Relaxed structures: Pnma SrZrO3(010) on Pnma CaZrO3(010)

1 cell of SrZrO3(010) on 1 of CaZrO3(010), with [001] along [001]; the film is strained by −1.0% and −3.6% in the plane and +1.8% along its normal. The learned potential PET-MAD placed the film on the substrate, for up to three pairs of terminations. DFT then relaxed up to 6 Å on each side of the interface, with the rest of the substrate held and the rest of the film rigid, and the same atoms of each slab alone.

The interface (10 Ca, 60 O, 10 Sr and 20 Zr atoms), relaxed in r2SCAN+rVV10:
100
Lattice="5.572 0 0 0 5.7655 0 0 0 53.76" pbc="T T F"
O 3.847 1.101 7.353
O 4.512 3.982 7.351
Zr 5.446 0.007 7.777
Zr 2.91 2.891 7.777
O 1.19 1.575 8.132
O 1.596 4.459 8.132
Ca 2.647 0.253 9.572
Ca 0.138 3.135 9.573
O 3.409 2.646 9.689
O 4.949 5.529 9.689
O 1.104 1.714 11.212
O 1.682 4.597 11.212
Zr 2.782 2.864 11.696
Zr 0.004 5.747 11.697
O 3.882 1.151 12.14
O 4.475 4.034 12.14
O 0.597 0.239 13.686
Ca 5.497 2.581 13.686
O 2.189 3.122 13.686
Ca 2.861 5.464 13.686
O 3.882 1.151 15.231
O 4.475 4.034 15.231
Zr 0 0 15.685
Zr 2.786 2.883 15.685
O 1.096 1.732 16.14
O 1.69 4.615 16.14
Ca 2.711 0.302 17.685
O 3.383 2.644 17.685
Ca 0.075 3.185 17.685
O 4.975 5.527 17.685
O 1.096 1.732 19.23
O 1.69 4.615 19.23
Zr 0 0 19.685
Zr 2.786 2.883 19.685
O 3.882 1.151 20.139
O 4.475 4.034 20.139
O 0.61 0.249 21.677
Ca 5.496 2.584 21.679
O 2.174 3.133 21.678
Ca 2.861 5.468 21.68
O 3.888 1.157 23.213
O 4.468 4.039 23.213
Zr 2.778 2.88 23.67
Zr 0.004 5.762 23.669
O 1.093 1.731 24.14
O 1.689 4.613 24.141
Ca 2.724 0.287 25.691
O 3.378 2.635 25.66
Ca 0.06 3.171 25.688
O 4.977 5.515 25.66
O 1.102 1.718 27.258
O 1.678 4.6 27.26
Zr 5.55 0.004 27.653
Zr 2.801 2.887 27.652
O 3.877 1.143 28.017
O 4.475 4.027 28.021
O 0.381 0.105 29.737
O 2.399 2.985 29.737
Sr 5.519 2.653 29.76
Sr 2.83 5.536 29.759
O 3.892 1.15 31.529
O 4.456 4.034 31.525
Zr 2.779 2.868 31.819
Zr 5.569 5.75 31.821
O 1.103 1.705 32.12
O 1.672 4.587 32.121
Sr 2.733 0.198 33.899
O 3.147 2.758 33.899
Sr 0.045 3.081 33.899
O 5.204 5.642 33.899
O 1.115 1.699 35.686
O 1.66 4.582 35.685
Zr 2.782 2.874 35.986
Zr 5.568 5.757 35.987
O 3.901 1.166 36.287
O 4.446 4.049 36.29
O 0.361 0.106 38.076
Sr 5.518 2.667 38.075
O 2.418 2.991 38.076
Sr 2.831 5.551 38.076
O 3.905 1.168 39.863
O 4.449 4.048 39.864
Zr 2.782 2.874 40.163
Zr 5.568 5.756 40.164
O 1.119 1.697 40.469
O 1.663 4.582 40.466
Sr 2.747 0.201 42.233
O 3.127 2.767 42.239
Sr 0.032 3.084 42.234
O 5.224 5.648 42.239
O 1.048 1.774 44.104
O 1.728 4.656 44.103
Zr 2.793 2.868 44.364
Zr 5.557 5.751 44.365
O 3.826 1.096 44.58
O 4.521 3.981 44.583
Sr 0.063 2.652 46.304
Sr 2.719 5.531 46.304
O 0.285 0.143 46.409
O 2.491 3.027 46.409

The strained slab of Pnma SrZrO3(010) alone (30 O, 10 Sr and 10 Zr atoms), relaxed in r2SCAN+rVV10:
50
Lattice="5.572 0 0 0 5.7655 0 0 0 32" pbc="T T F"
O 1.136 1.671 6.484
O 1.643 4.554 6.493
Zr 2.706 2.839 6.837
Zr 0.072 5.723 6.837
O 4.019 1.287 7.09
O 4.332 4.168 7.087
Sr 5.475 2.685 8.739
Sr 2.875 5.566 8.739
O 0.392 0.07 8.821
O 2.386 2.95 8.821
O 3.903 1.159 10.589
O 4.446 4.043 10.588
Zr 2.781 2.874 10.914
Zr 5.569 5.757 10.914
O 1.119 1.69 11.226
O 1.658 4.572 11.226
Sr 2.733 0.198 12.983
O 3.147 2.758 12.983
Sr 0.045 3.081 12.982
O 5.204 5.642 12.983
O 1.115 1.699 14.77
O 1.66 4.582 14.769
Zr 2.782 2.874 15.07
Zr 5.568 5.757 15.071
O 3.901 1.166 15.371
O 4.446 4.049 15.374
O 0.361 0.106 17.16
Sr 5.518 2.667 17.159
O 2.418 2.991 17.159
Sr 2.831 5.551 17.16
O 3.905 1.168 18.946
O 4.449 4.048 18.948
Zr 2.782 2.874 19.247
Zr 5.568 5.756 19.248
O 1.663 4.582 19.549
O 1.119 1.697 19.553
Sr 2.747 0.201 21.317
O 3.127 2.767 21.322
Sr 0.032 3.084 21.318
O 5.224 5.648 21.322
O 1.048 1.774 23.188
O 1.728 4.656 23.186
Zr 2.793 2.868 23.448
Zr 5.557 5.751 23.449
O 3.826 1.096 23.664
O 4.521 3.981 23.667
Sr 0.063 2.652 25.388
Sr 2.719 5.531 25.388
O 0.285 0.143 25.492
O 2.491 3.027 25.492

The interface (10 Ca, 60 O, 10 Sr and 20 Zr atoms), relaxed in r2SCAN+rVV10:
100
Lattice="5.572 0 0 0 5.7655 0 0 0 53.76" pbc="T T F"
O 3.321 2.58 7.38
O 5.037 5.459 7.38
Ca 2.929 0.346 7.558
Ca 5.432 3.229 7.559
O 1.045 1.763 8.899
O 1.741 4.645 8.897
Zr 0.021 0.01 9.315
Zr 2.767 2.892 9.315
O 3.823 1.065 9.738
O 4.538 3.946 9.735
O 0.596 0.247 11.357
Ca 5.514 2.579 11.363
O 2.19 3.131 11.357
Ca 2.843 5.461 11.363
O 3.882 1.151 12.887
O 4.475 4.034 12.887
Zr 0 0 13.341
Zr 2.786 2.883 13.341
O 1.096 1.732 13.796
O 1.69 4.615 13.796
Ca 2.711 0.302 15.341
O 3.383 2.644 15.341
Ca 0.075 3.185 15.341
O 4.975 5.527 15.341
O 1.096 1.732 16.886
O 1.69 4.615 16.886
Zr 0 0 17.341
Zr 2.786 2.883 17.341
O 3.882 1.151 17.795
O 4.475 4.034 17.795
O 0.597 0.239 19.34
Ca 5.497 2.581 19.34
O 2.189 3.122 19.34
Ca 2.861 5.464 19.34
O 3.883 1.146 20.879
O 4.474 4.029 20.879
Zr 2.782 2.875 21.333
Zr 0.004 5.758 21.333
O 1.093 1.728 21.803
O 1.692 4.611 21.803
O 3.379 2.633 23.327
O 4.978 5.516 23.327
Ca 2.72 0.287 23.352
Ca 0.065 3.17 23.351
O 1.104 1.716 24.923
O 1.681 4.599 24.923
Zr 2.803 2.88 25.318
Zr 5.554 5.762 25.319
O 3.883 1.142 25.693
O 4.473 4.025 25.693
O 0.39 0.092 27.406
Sr 5.516 2.639 27.426
O 2.394 2.974 27.406
Sr 2.84 5.522 27.426
O 3.9 1.147 29.191
O 4.456 4.029 29.191
Zr 2.78 2.859 29.487
Zr 0.004 5.742 29.488
O 1.109 1.697 29.8
O 1.675 4.58 29.8
Sr 2.739 0.19 31.576
O 3.151 2.759 31.573
Sr 0.045 3.072 31.576
O 5.204 5.64 31.573
O 1.118 1.688 33.354
O 1.664 4.57 33.353
Zr 2.785 2.863 33.654
Zr 5.571 5.745 33.655
O 3.905 1.155 33.955
O 4.45 4.038 33.957
O 0.364 0.095 35.743
Sr 5.522 2.655 35.742
O 2.421 2.979 35.743
Sr 2.834 5.539 35.743
O 3.908 1.156 37.53
O 4.452 4.037 37.531
Zr 2.785 2.863 37.83
Zr 0 5.745 37.832
O 1.122 1.686 38.136
O 1.666 4.571 38.133
Sr 2.736 0.187 39.92
O 3.15 2.746 39.92
Sr 0.048 3.07 39.92
O 5.207 5.63 39.92
O 1.118 1.688 41.707
O 1.664 4.57 41.706
Zr 2.787 2.866 41.995
Zr 5.568 5.749 41.997
O 3.897 1.144 42.308
O 4.457 4.028 42.311
O 0.378 0.067 44.086
O 2.409 2.946 44.085
Sr 5.487 2.68 44.164
Sr 2.87 5.562 44.165
O 4.009 1.266 45.834
O 4.351 4.148 45.835
Zr 2.712 2.833 46.074
Zr 0.073 5.718 46.075
O 1.127 1.677 46.397
O 1.661 4.56 46.388

The strained slab of Pnma SrZrO3(010) alone (30 O, 10 Sr and 10 Zr atoms), relaxed in r2SCAN+rVV10:
50
Lattice="5.572 0 0 0 5.7655 0 0 0 32" pbc="T T F"
O 0.276 0.12 6.503
O 2.503 3.003 6.503
Sr 0.064 2.64 6.618
Sr 2.718 5.52 6.619
O 3.823 1.078 8.338
O 4.525 3.962 8.335
Zr 5.556 5.737 8.55
Zr 2.796 2.853 8.55
O 1.05 1.757 8.803
O 1.726 4.638 8.805
Sr 2.746 0.183 10.68
O 3.123 2.764 10.666
Sr 0.036 3.069 10.679
O 5.228 5.646 10.666
O 1.662 4.569 12.45
O 1.116 1.687 12.451
Zr 2.784 2.862 12.751
Zr 5.569 5.745 12.752
O 3.903 1.154 13.052
O 4.448 4.037 13.054
O 0.362 0.094 14.84
Sr 5.52 2.655 14.839
O 2.419 2.978 14.84
Sr 2.832 5.538 14.84
O 3.906 1.155 16.627
O 4.45 4.036 16.628
Zr 2.783 2.862 16.927
Zr 5.57 5.744 16.928
O 1.12 1.685 17.233
O 1.664 4.57 17.23
Sr 2.735 0.186 19.017
O 3.148 2.746 19.017
Sr 0.046 3.069 19.017
O 5.205 5.63 19.017
O 1.116 1.687 20.804
O 1.662 4.569 20.803
Zr 2.785 2.865 21.092
Zr 5.567 5.748 21.094
O 3.895 1.143 21.405
O 4.455 4.027 21.408
O 0.376 0.066 23.183
O 2.407 2.945 23.182
Sr 5.485 2.679 23.261
Sr 2.868 5.562 23.262
O 4.007 1.265 24.931
O 4.349 4.147 24.932
Zr 2.711 2.833 25.171
Zr 0.071 5.717 25.172
O 1.126 1.676 25.494
O 1.659 4.559 25.485

The interface (10 Ca, 60 O, 10 Sr and 20 Zr atoms), relaxed in r2SCAN+rVV10:
100
Lattice="5.572 0 0 0 5.7655 0 0 0 53.76" pbc="T T F"
O 3.321 2.58 7.397
O 5.037 5.459 7.397
Ca 2.929 0.346 7.576
Ca 5.432 3.229 7.577
O 1.045 1.763 8.917
O 1.741 4.645 8.915
Zr 0.021 0.01 9.332
Zr 2.767 2.892 9.332
O 3.823 1.065 9.755
O 4.538 3.946 9.753
O 0.596 0.247 11.375
Ca 5.514 2.579 11.38
O 2.19 3.131 11.374
Ca 2.843 5.461 11.381
O 3.882 1.151 12.905
O 4.475 4.034 12.905
Zr 0 0 13.359
Zr 2.786 2.883 13.359
O 1.096 1.732 13.813
O 1.69 4.615 13.813
Ca 2.711 0.302 15.358
O 3.383 2.644 15.358
Ca 0.075 3.185 15.358
O 4.975 5.527 15.358
O 1.096 1.732 16.904
O 1.69 4.615 16.904
Zr 0 0 17.358
Zr 2.786 2.883 17.358
O 3.882 1.151 17.812
O 4.475 4.034 17.812
O 0.597 0.239 19.358
Ca 5.497 2.581 19.358
O 2.189 3.122 19.358
Ca 2.861 5.464 19.358
O 3.884 1.151 20.896
O 4.474 4.034 20.896
Zr 2.783 2.882 21.349
Zr 0.002 5.764 21.349
O 1.091 1.738 21.784
O 1.695 4.62 21.784
Ca 2.702 0.307 23.357
O 3.395 2.625 23.363
Ca 0.082 3.19 23.356
O 4.962 5.508 23.363
O 1.152 1.613 24.741
O 1.633 4.496 24.741
Zr 0.002 0.085 25.305
Zr 2.781 2.968 25.305
O 3.7 0.944 25.718
O 4.656 3.827 25.719
O 1.837 2.667 27.233
O 0.946 5.549 27.233
Zr 2.802 0.681 27.647
Zr 5.552 3.564 27.647
O 4.388 2.039 28.148
O 3.966 4.922 28.148
Sr 5.495 0.52 29.727
O 2.35 0.885 29.685
Sr 2.858 3.403 29.726
O 0.431 3.768 29.686
O 4.439 1.946 31.478
O 3.913 4.829 31.478
Zr 2.775 0.76 31.779
Zr 0.006 3.642 31.78
O 1.665 2.474 32.099
O 1.115 5.357 32.097
O 3.148 0.656 33.86
Sr 0.046 0.979 33.859
O 5.205 3.54 33.86
Sr 2.735 3.862 33.86
O 1.662 2.48 35.646
O 1.116 5.363 35.647
Zr 2.784 0.773 35.947
Zr 5.569 3.655 35.948
O 3.903 4.83 36.248
O 4.448 1.948 36.251
Sr 5.52 0.565 38.036
O 2.419 0.889 38.036
Sr 2.832 3.449 38.037
O 0.362 3.77 38.037
O 4.45 1.946 39.825
O 3.906 4.832 39.823
Zr 2.783 0.773 40.124
Zr 5.57 3.655 40.125
O 1.664 2.48 40.426
O 1.12 5.361 40.43
O 3.129 0.665 42.199
Sr 0.034 0.983 42.195
O 5.226 3.546 42.199
Sr 2.748 3.865 42.194
O 1.73 2.555 44.063
O 1.049 5.438 44.065
Zr 2.794 0.766 44.325
Zr 5.559 3.649 44.326
O 4.523 1.88 44.544
O 3.827 4.76 44.541
Sr 0.064 0.55 46.265
Sr 2.72 3.429 46.265
O 2.493 0.925 46.37
O 0.287 3.807 46.37
